Relaxed structures from a DFT study of Mo(NH)Cl4 adsorbed on Mo/N-terminated β-Mo2N(001)

They can include metastable forms and reference structures, such as a clean host or a free molecule. Learned potentials proposed many of the starting structures, and made any amorphous part.

A slab (Cl4HMo73N37), relaxed in rev-vdW-DF2 with the first 72 atoms held:
115
Lattice="12.0037 0 0 -3.0009 9.0027 0 0 0 27.5" pbc="T T F"
Mo 1.511 1.5 6
Mo 7.512 1.5 6
Mo -1.49 4.501 6
Mo 4.511 4.501 6
Mo 1.51 7.502 6
Mo 7.512 7.502 6
N 0.01 0 6.094
N 6.012 0 6.094
N 3.011 3.001 6.094
N 9.013 3.001 6.094
N 0.01 6.002 6.094
N 6.012 6.002 6.094
Mo 4.511 1.5 6.189
Mo 10.513 1.5 6.189
Mo 1.511 4.501 6.189
Mo 7.512 4.501 6.189
Mo -1.49 7.502 6.189
Mo 4.511 7.502 6.189
Mo 3.011 0 7.997
Mo 9.013 0 7.997
Mo 0.01 3.001 7.997
Mo 6.012 3.001 7.997
Mo 3.011 6.002 7.997
Mo 9.013 6.002 7.997
N 1.511 1.5 8.091
N 7.512 1.5 8.091
N -1.49 4.501 8.091
N 4.511 4.501 8.091
N 1.51 7.502 8.091
N 7.512 7.502 8.091
Mo 0.01 0 8.185
Mo 6.012 0 8.185
Mo 3.011 3.001 8.185
Mo 9.013 3.001 8.185
Mo 0.01 6.002 8.185
Mo 6.012 6.002 8.185
Mo 4.511 1.5 9.993
Mo 10.513 1.5 9.993
Mo 1.511 4.501 9.993
Mo 7.512 4.501 9.993
Mo -1.49 7.502 9.993
Mo 4.511 7.502 9.993
N 3.011 0 10.088
N 9.013 0 10.088
N 0.01 3.001 10.088
N 6.012 3.001 10.088
N 3.011 6.002 10.088
N 9.013 6.002 10.088
Mo 1.511 1.5 10.182
Mo 7.512 1.5 10.182
Mo -1.49 4.501 10.182
Mo 4.511 4.501 10.182
Mo 1.51 7.502 10.182
Mo 7.512 7.502 10.182
Mo 0.01 0 11.99
Mo 6.012 0 11.99
Mo 3.011 3.001 11.99
Mo 9.013 3.001 11.99
Mo 0.01 6.002 11.99
Mo 6.012 6.002 11.99
N 4.511 1.5 12.084
N 10.513 1.5 12.084
N 1.511 4.501 12.084
N 7.512 4.501 12.084
N -1.49 7.502 12.084
N 4.511 7.502 12.084
Mo 3.011 0 12.178
Mo 9.013 0 12.178
Mo 0.01 3.001 12.178
Mo 6.012 3.001 12.178
Mo 3.011 6.002 12.178
Mo 9.013 6.002 12.178
N 6.008 0.009 14.038
N 9.026 2.989 14.048
N 6.019 5.999 14.037
Mo 7.488 1.499 14.113
N 2.997 3.016 14.053
Mo 4.514 4.532 14.142
N 0.011 6.003 14.058
Mo 1.534 7.512 14.143
Mo 7.515 7.478 14.111
N -2.986 9.001 14.053
Mo 1.502 1.502 14.163
Mo -1.482 4.493 14.163
Mo 4.506 7.497 14.239
Mo 4.51 1.526 14.256
Mo 10.549 1.526 14.254
Mo 1.488 4.489 14.26
Mo 7.508 4.475 14.254
Mo -1.493 7.496 14.267
Mo 0.045 0.017 16.048
Mo 0.004 2.993 15.969
Mo 2.998 2.966 16.042
Mo 6.01 3 15.963
Mo 9.025 3.032 16.037
Mo 9.021 6.001 15.967
Mo -0.005 8.997 15.969
Mo -0.03 5.987 16.051
Mo 3.025 6.026 16.095
Mo 5.946 6.034 16.116
Mo 3.052 8.944 16.118
Mo 5.988 8.97 16.103
N 7.5 1.552 16.216
N 4.498 4.449 16.238
N 1.442 7.511 16.234
N 7.576 7.472 16.208
N 1.501 1.511 16.362
N -1.48 4.484 16.36
N 5.924 8.903 18.109
Mo 4.6 7.59 18.202
Cl 5.781 0.207 18.512
Cl 2.798 5.8 18.51
Cl 6.213 5.759 18.511
H 9.415 0.385 18.87
Cl 4.744 7.73 20.581

A slab (Cl4HMo73N37), relaxed in rev-vdW-DF2 with the first 72 atoms held:
115
Lattice="12.0037 0 0 -3.0009 9.0027 0 0 0 27.5" pbc="T T F"
Mo 1.511 1.5 6
Mo 7.512 1.5 6
Mo -1.49 4.501 6
Mo 4.511 4.501 6
Mo 1.51 7.502 6
Mo 7.512 7.502 6
N 0.01 0 6.094
N 6.012 0 6.094
N 3.011 3.001 6.094
N 9.013 3.001 6.094
N 0.01 6.002 6.094
N 6.012 6.002 6.094
Mo 4.511 1.5 6.189
Mo 10.513 1.5 6.189
Mo 1.511 4.501 6.189
Mo 7.512 4.501 6.189
Mo -1.49 7.502 6.189
Mo 4.511 7.502 6.189
Mo 3.011 0 7.997
Mo 9.013 0 7.997
Mo 0.01 3.001 7.997
Mo 6.012 3.001 7.997
Mo 3.011 6.002 7.997
Mo 9.013 6.002 7.997
N 1.511 1.5 8.091
N 7.512 1.5 8.091
N -1.49 4.501 8.091
N 4.511 4.501 8.091
N 1.51 7.502 8.091
N 7.512 7.502 8.091
Mo 0.01 0 8.185
Mo 6.012 0 8.185
Mo 3.011 3.001 8.185
Mo 9.013 3.001 8.185
Mo 0.01 6.002 8.185
Mo 6.012 6.002 8.185
Mo 4.511 1.5 9.993
Mo 10.513 1.5 9.993
Mo 1.511 4.501 9.993
Mo 7.512 4.501 9.993
Mo -1.49 7.502 9.993
Mo 4.511 7.502 9.993
N 3.011 0 10.088
N 9.013 0 10.088
N 0.01 3.001 10.088
N 6.012 3.001 10.088
N 3.011 6.002 10.088
N 9.013 6.002 10.088
Mo 1.511 1.5 10.182
Mo 7.512 1.5 10.182
Mo -1.49 4.501 10.182
Mo 4.511 4.501 10.182
Mo 1.51 7.502 10.182
Mo 7.512 7.502 10.182
Mo 0.01 0 11.99
Mo 6.012 0 11.99
Mo 3.011 3.001 11.99
Mo 9.013 3.001 11.99
Mo 0.01 6.002 11.99
Mo 6.012 6.002 11.99
N 4.511 1.5 12.084
N 10.513 1.5 12.084
N 1.511 4.501 12.084
N 7.512 4.501 12.084
N -1.49 7.502 12.084
N 4.511 7.502 12.084
Mo 3.011 0 12.178
Mo 9.013 0 12.178
Mo 0.01 3.001 12.178
Mo 6.012 3.001 12.178
Mo 3.011 6.002 12.178
Mo 9.013 6.002 12.178
N 0.003 0.009 14.044
N 6.014 0.001 14.049
N 3.022 2.992 14.049
N 8.998 3.013 14.046
N 0.009 6.001 14.033
Mo 1.504 1.477 14.136
Mo -1.482 4.526 14.134
N 6.01 6.004 14.054
Mo 1.493 7.489 14.125
Mo 7.531 7.517 14.136
Mo 7.508 1.501 14.16
Mo 4.515 4.499 14.161
Mo -1.486 7.499 14.25
Mo 4.539 1.525 14.25
Mo 10.506 1.516 14.257
Mo 1.503 4.488 14.258
Mo 7.48 4.482 14.252
Mo 4.515 7.509 14.261
Mo 6.045 0.016 16.044
Mo 9 -0.001 15.972
Mo 0.008 3.005 15.962
Mo 3.004 3.047 16.038
Mo 6.007 3.004 15.962
Mo 9.002 2.973 16.035
Mo 3.018 6.007 15.967
Mo 5.966 5.994 16.047
Mo 9.024 6.033 16.067
Mo -2.944 8.965 16.137
Mo -0.009 8.982 16.062
N 1.511 1.554 16.227
N 10.501 4.452 16.24
Mo -0.052 6.053 16.186
N 1.572 7.497 16.223
N 7.446 7.518 16.223
N 7.5 1.517 16.353
N 4.514 4.491 16.358
N -0.104 6.109 18.194
Mo -1.419 7.44 18.225
Cl 3.203 0.246 18.468
Cl 11.794 0.243 18.539
Cl 8.758 5.843 18.474
H 0.34 5.653 18.999
Cl -1.297 7.323 20.607

A slab (Cl4HMo73N37), relaxed in rev-vdW-DF2 with the first 72 atoms held:
115
Lattice="12.0037 0 0 -3.0009 9.0027 0 0 0 27.5" pbc="T T F"
Mo 1.511 1.5 6
Mo 7.512 1.5 6
Mo -1.49 4.501 6
Mo 4.511 4.501 6
Mo 1.51 7.502 6
Mo 7.512 7.502 6
N 0.01 0 6.094
N 6.012 0 6.094
N 3.011 3.001 6.094
N 9.013 3.001 6.094
N 0.01 6.002 6.094
N 6.012 6.002 6.094
Mo 4.511 1.5 6.189
Mo 10.513 1.5 6.189
Mo 1.511 4.501 6.189
Mo 7.512 4.501 6.189
Mo -1.49 7.502 6.189
Mo 4.511 7.502 6.189
Mo 3.011 0 7.997
Mo 9.013 0 7.997
Mo 0.01 3.001 7.997
Mo 6.012 3.001 7.997
Mo 3.011 6.002 7.997
Mo 9.013 6.002 7.997
N 1.511 1.5 8.091
N 7.512 1.5 8.091
N -1.49 4.501 8.091
N 4.511 4.501 8.091
N 1.51 7.502 8.091
N 7.512 7.502 8.091
Mo 0.01 0 8.185
Mo 6.012 0 8.185
Mo 3.011 3.001 8.185
Mo 9.013 3.001 8.185
Mo 0.01 6.002 8.185
Mo 6.012 6.002 8.185
Mo 4.511 1.5 9.993
Mo 10.513 1.5 9.993
Mo 1.511 4.501 9.993
Mo 7.512 4.501 9.993
Mo -1.49 7.502 9.993
Mo 4.511 7.502 9.993
N 3.011 0 10.088
N 9.013 0 10.088
N 0.01 3.001 10.088
N 6.012 3.001 10.088
N 3.011 6.002 10.088
N 9.013 6.002 10.088
Mo 1.511 1.5 10.182
Mo 7.512 1.5 10.182
Mo -1.49 4.501 10.182
Mo 4.511 4.501 10.182
Mo 1.51 7.502 10.182
Mo 7.512 7.502 10.182
Mo 0.01 0 11.99
Mo 6.012 0 11.99
Mo 3.011 3.001 11.99
Mo 9.013 3.001 11.99
Mo 0.01 6.002 11.99
Mo 6.012 6.002 11.99
N 4.511 1.5 12.084
N 10.513 1.5 12.084
N 1.511 4.501 12.084
N 7.512 4.501 12.084
N -1.49 7.502 12.084
N 4.511 7.502 12.084
Mo 3.011 0 12.178
Mo 9.013 0 12.178
Mo 0.01 3.001 12.178
Mo 6.012 3.001 12.178
Mo 3.011 6.002 12.178
Mo 9.013 6.002 12.178
Mo -1.492 4.483 13.893
N 0.002 0.008 14.028
Mo 1.55 1.478 14.022
Mo 7.518 1.477 14.036
N 3.002 2.995 14.039
N 9.017 3.017 14.077
N 0.01 5.997 14.083
N 6.007 6.014 14.067
N 3.003 8.987 14.055
Mo 4.488 4.5 14.152
Mo 7.493 4.463 14.247
Mo 1.525 7.465 14.202
Mo 7.512 7.561 14.185
Mo 4.484 1.502 14.256
Mo 10.472 1.51 14.287
Mo 1.538 4.549 14.27
Mo 4.548 7.525 14.268
Mo -1.461 7.571 14.252
Mo 6.005 2.969 15.94
N -1.454 4.507 15.911
Mo 3.018 0.027 15.973
Mo 5.957 0.003 16.042
Mo 6.117 6.009 16.045
Mo 9.09 6.071 16.013
Mo 5.973 8.991 15.972
Mo 11.948 0.098 16.083
N 1.62 1.511 16.107
Mo 3.025 3.164 16.095
Mo 2.98 5.927 16.056
Mo 0.004 6.148 16.121
N 7.476 1.46 16.167
Mo -0.032 2.93 16.174
Mo 8.897 3.035 16.196
N 4.648 4.538 16.267
N 1.549 7.536 16.39
N 7.525 7.56 16.351
N -1.51 6.234 17.627
Mo 10.471 4.244 17.928
Cl 2.479 4.557 18.131
Cl -0.294 1.346 18.206
H -1.564 6.885 18.419
Cl 8.65 2.808 18.629
Cl -0.733 4.366 20.108
